Crystal record: Zn2Al2Te5 (P-3m1)

Zn2Al2Te5 was derived from Ca2Al2Se5 (P-3m1; itself a constructed crystal) by replacing Se by Te, then replacing Ca by Zn.

Method
Structure relaxed by r2SCAN+D3(BJ) in the program VASP. Also run on that structure: PBEsol+D3 (GPAW). Relaxed separately: rev-vdW-DF2 (VASP).

Computing times, on virtual CPUs of a shared Intel Xeon server
Method | k-points | One run
r2SCAN+D3(BJ) (VASP) | 8×8×2 | not given
r2SCAN+D3(BJ) (GPAW) | 8×8×2 | 10 min on 6 CPUs
rev-vdW-DF2 (VASP) | 8×8×2 | not given
PBEsol+D3 (GPAW) | 8×8×2 | 2.9 min on 2 CPUs
r2SCAN (GPAW) | 8×8×2 | 3.2 min on 4 CPUs
HSE06+D3(BJ) (VASP) | 8×8×2 | not given
One run is the wall time to compute the 9-atom cell from scratch, at fixed geometry with those k-points, plus any analysis of its bands, orbitals and charges, which differs between methods. HSE06+D3(BJ) (VASP) takes its exact exchange from every second k-point along each axis.

A machine-learned potential finds that this structure, once disturbed, distorts and gains at least 29 meV per atom. The density of states is a broadened average over interpolated bands, and can be 20% or more from the value at the Fermi level itself.

Structure
The crystal is trigonal (P-3m1). Its primitive cell in extended XYZ format, in Å:
9
Lattice="2.0654 -3.5775 0 2.0654 3.5775 0 0 0 17.2246" pbc="T T T"
Al 2.065 1.192 11.608
Al 2.065 -1.192 5.616
Zn 2.065 1.192 1.682
Zn 2.065 -1.192 15.542
Te 0 0 0
Te 2.065 1.192 6.83
Te 2.065 -1.192 10.395
Te 2.065 1.192 14.14
Te 2.065 -1.192 3.085

Properties
Property | Method and value
Formation energy (eV/atom) | r2SCAN+D3(BJ) gives −0.387, rev-vdW-DF2 gives −0.310
Volume per atom (Å³) | r2SCAN+D3(BJ) gives 28.28, rev-vdW-DF2 gives 28.75
Density of states at E_F (states/eV per atom) | r2SCAN+D3(BJ) gives 0.12, rev-vdW-DF2 gives 0.20, PBEsol+D3 gives 0.20

It has no band gap in r2SCAN+D3(BJ), and the states at the Fermi level are mainly Te p.